Relaxed crystal structures

CaAs2Se4 (P4/mmm), relaxed in r2SCAN:
{"group": "P4/mmm", "cell": {"a": 3.78, "c": 13.232}, "sites": [["Ca", "1a", 0, 0, 0], ["As", "2h", 0.5, 0.5, 0.2928], ["Se", "2g", 0, 0, 0.3305], ["Se", "2h", 0.5, 0.5, 0.1132]]}

CaAs2Se4 (P21/c), relaxed in r2SCAN:
{"group": "P2_1/c", "cell": {"a": 13.553, "b": 4.446, "c": 6.95, "beta": 110.03}, "sites": [["Ca", "2a", 0, 0, 0], ["As", "4e", 0.2685, 0.1196, 0.916], ["Se", "4e", 0.1299, 0.026, 0.4311], ["Se", "4e", 0.3821, 0.1045, 0.2773]]}

CaAs2Se4 (R-3m), relaxed in r2SCAN:
{"group": "R-3m", "cell": {"a": 3.899, "c": 39.581}, "sites": [["Ca", "3a", 0, 0, 0], ["As", "6c", 0, 0, 0.424], ["Se", "6c", 0, 0, 0.1256], ["Se", "6c", 0, 0, 0.2871]]}

CaAs2Se4 (P21/c), relaxed in r2SCAN:
{"group": "P2_1/c", "cell": {"a": 7.853, "b": 4.496, "c": 15.015, "beta": 128.26}, "sites": [["Ca", "2a", 0, 0, 0], ["As", "4e", 0.2277, 0.718, 0.867], ["Se", "4e", 0.28, 0.4857, 0.0247], ["Se", "4e", 0.8405, 0.8295, 0.7683]]}

CaAs2Se4 (P41212), relaxed in r2SCAN:
{"group": "P4_12_12", "cell": {"a": 5.828, "c": 24.117}, "sites": [["Ca", "4a", 0.0369, 0.0369, 0], ["As", "8b", 0.0504, 0.5123, 0.1052], ["Se", "8b", 0.0342, 0.0922, 0.124], ["Se", "8b", 1.0287, 0.5327, 0.0095]]}

CaAs2Se4 (Pc), relaxed in r2SCAN:
{"group": "Pn", "cell": {"a": 12.226, "b": 22.145, "c": 4.254, "beta": 90.15}, "sites": [["Ca", "2a", 0.125, 0.0639, 0.42], ["Ca", "2a", 0.4611, 0.0661, 0.419], ["Ca", "2a", 0.7909, 0.063, 0.4191], ["Se", "2a", 0.2913, 0.0721, 0.9202], ["Se", "2a", 0.6262, 0.066, 0.9204], ["Se", "2a", 0.9592, 0.0678, 0.9202], ["As", "2a", 0.2716, 0.2307, 1.0043], ["As", "2a", 0.4903, 0.2996, 0.4866], ["As", "2a", 0.7689, 0.2966, 0.4924], ["As", "2a", 0.9848, 0.2265, 1.0031], ["Se", "2a", 0.418, 0.2027, 0.6456], ["Se", "2a", 0.3433, 0.3298, 0.1333], ["Se", "2a", 0.1271, 0.2722, 0.6678], ["Se", "2a", 0.9131, 0.3247, 0.1323], ["Se", "2a", 0.8383, 0.1984, 0.6437], ["Se", "2a", 0.6277, 0.2488, 0.1654], ["As", "2a", 0.7476, 0.5256, 0.1848], ["As", "2a", 0.523, 0.469, 0.6892], ["Se", "2a", 0.6089, 0.562, 0.5449], ["Se", "2a", 0.6641, 0.4308, 1.0445], ["Se", "2a", 0.8878, 0.4782, 0.5133]]}

CaAs2Se4 (C2/c), relaxed in r2SCAN:
{"group": "C2/c", "cell": {"a": 15.727, "b": 7.116, "c": 7.062, "beta": 97.63}, "sites": [["Ca", "4e", 0, 0.6997, 0.25], ["As", "8f", 0.1821, 0.1428, 0.1748], ["Se", "8f", 0.1215, 0.4293, 0.0718], ["Se", "8f", 0.0958, 0.9355, 0.9363]]}

CaAs2Se4 (C2), relaxed in r2SCAN:
{"group": "C2", "cell": {"a": 13.631, "b": 4.284, "c": 20.643, "beta": 92.28}, "sites": [["Ca", "2a", 0, 0, 0], ["Ca", "4c", 0.7411, -0.0071, 0.0857], ["As", "4c", 0.4921, 0.8541, 0.1803], ["As", "4c", 0.4606, 0.3211, 0.3213], ["As", "4c", 0.3344, 0.3303, 0.4554], ["Se", "4c", 0.8647, 0.4969, 0.0406], ["Se", "4c", 0.6085, 0.5146, 0.1302], ["Se", "4c", 0.3707, 0.4882, 0.2232], ["Se", "4c", 0.5805, 0.9593, 0.282], ["Se", "4c", 0.3233, 0.0057, 0.3587], ["Se", "4c", 0.1645, 0.475, 0.4519]]}

CaAs2Se4 (C2), relaxed in r2SCAN:
{"group": "C2", "cell": {"a": 13.549, "b": 4.309, "c": 75.714, "beta": 92.24}, "sites": [["Ca", "2a", 0, 0, 0], ["Ca", "4c", 0.7327, 0, 0.0237], ["Ca", "4c", 0.4651, 0.0001, 0.0474], ["Ca", "4c", 0.1975, -0.0008, 0.0709], ["Ca", "4c", 0.9295, 0.0003, 0.0948], ["Ca", "4c", 0.6703, 0.9939, 0.1178], ["Se", "4c", 0.8663, 0.5, 0.0118], ["Se", "4c", 0.5987, 0.5001, 0.0355], ["Se", "4c", 0.3317, 0.4995, 0.0591], ["Se", "4c", 0.064, 0.5019, 0.0832], ["Se", "4c", 0.7952, 0.4952, 0.1063], ["Se", "4c", 0.5393, 0.5163, 0.1301], ["As", "4c", 0.422, 0.8508, 0.1441], ["Se", "4c", 0.3019, 0.4847, 0.1561], ["Se", "4c", 0.5138, 0.9569, 0.1715], ["As", "4c", 0.3948, 0.3183, 0.1826], ["Se", "4c", 0.2579, 0.0031, 0.1931], ["As", "4c", 0.2663, 0.3271, 0.2194], ["Se", "4c", 0.0957, 0.4742, 0.2173], ["Se", "4c", 0.2613, 0.974, 0.2446], ["As", "4c", 0.0905, 0.8285, 0.2424], ["Se", "4c", 0.0971, 0.5065, 0.2687], ["As", "4c", 0.9605, 0.8252, 0.279], ["Se", "4c", 0.8452, 0.469, 0.2921], ["Se", "4c", 0.0547, 0.9692, 0.3051], ["As", "4c", 0.9396, 0.3255, 0.3182], ["Se", "4c", 0.8034, 0.0053, 0.3285], ["As", "4c", 0.807, 0.3283, 0.3549], ["Se", "4c", 0.6365, 0.4749, 0.3515], ["Se", "4c", 0.7958, 0.9749, 0.3799], ["As", "4c", 0.6253, 0.8284, 0.3765], ["Se", "4c", 0.6289, 0.5052, 0.4028], ["As", "4c", 0.4928, 0.8254, 0.4132], ["Se", "4c", 0.3784, 0.4692, 0.4265], ["Se", "4c", 0.5882, 0.9692, 0.4392], ["As", "4c", 0.4738, 0.3254, 0.4525], ["Se", "4c", 0.3377, 0.005, 0.4629], ["As", "4c", 0.3411, 0.3283, 0.4892], ["Se", "4c", 0.1706, 0.4749, 0.4858]]}

CaAs2Se4 (P21/c), relaxed in r2SCAN:
{"group": "P2_1/c", "cell": {"a": 8.259, "b": 10.49, "c": 18.237, "beta": 98.88}, "sites": [["Ca", "4e", 0.1443, 0.1646, 0.0401], ["Ca", "4e", 0.3159, 0.1588, 0.8261], ["As", "4e", 0.1502, 0.032, 0.4012], ["As", "4e", 0.1882, 0.7242, 0.6632], ["As", "4e", 0.3361, 0.6368, 0.4831], ["As", "4e", 0.4104, 0.014, 0.6161], ["Se", "4e", 0.0325, 0.1545, 0.2912], ["Se", "4e", 0.1205, 0.5146, 0.4102], ["Se", "4e", 0.1519, 0.6974, 0.0366], ["Se", "4e", 0.2299, 0.1566, 0.6642], ["Se", "4e", 0.3204, 0.611, 0.8396], ["Se", "4e", 0.3524, 0.1759, 0.4605], ["Se", "4e", 0.407, 0.5104, 0.5933], ["Se", "4e", 0.4261, 0.6487, 0.2169]]}
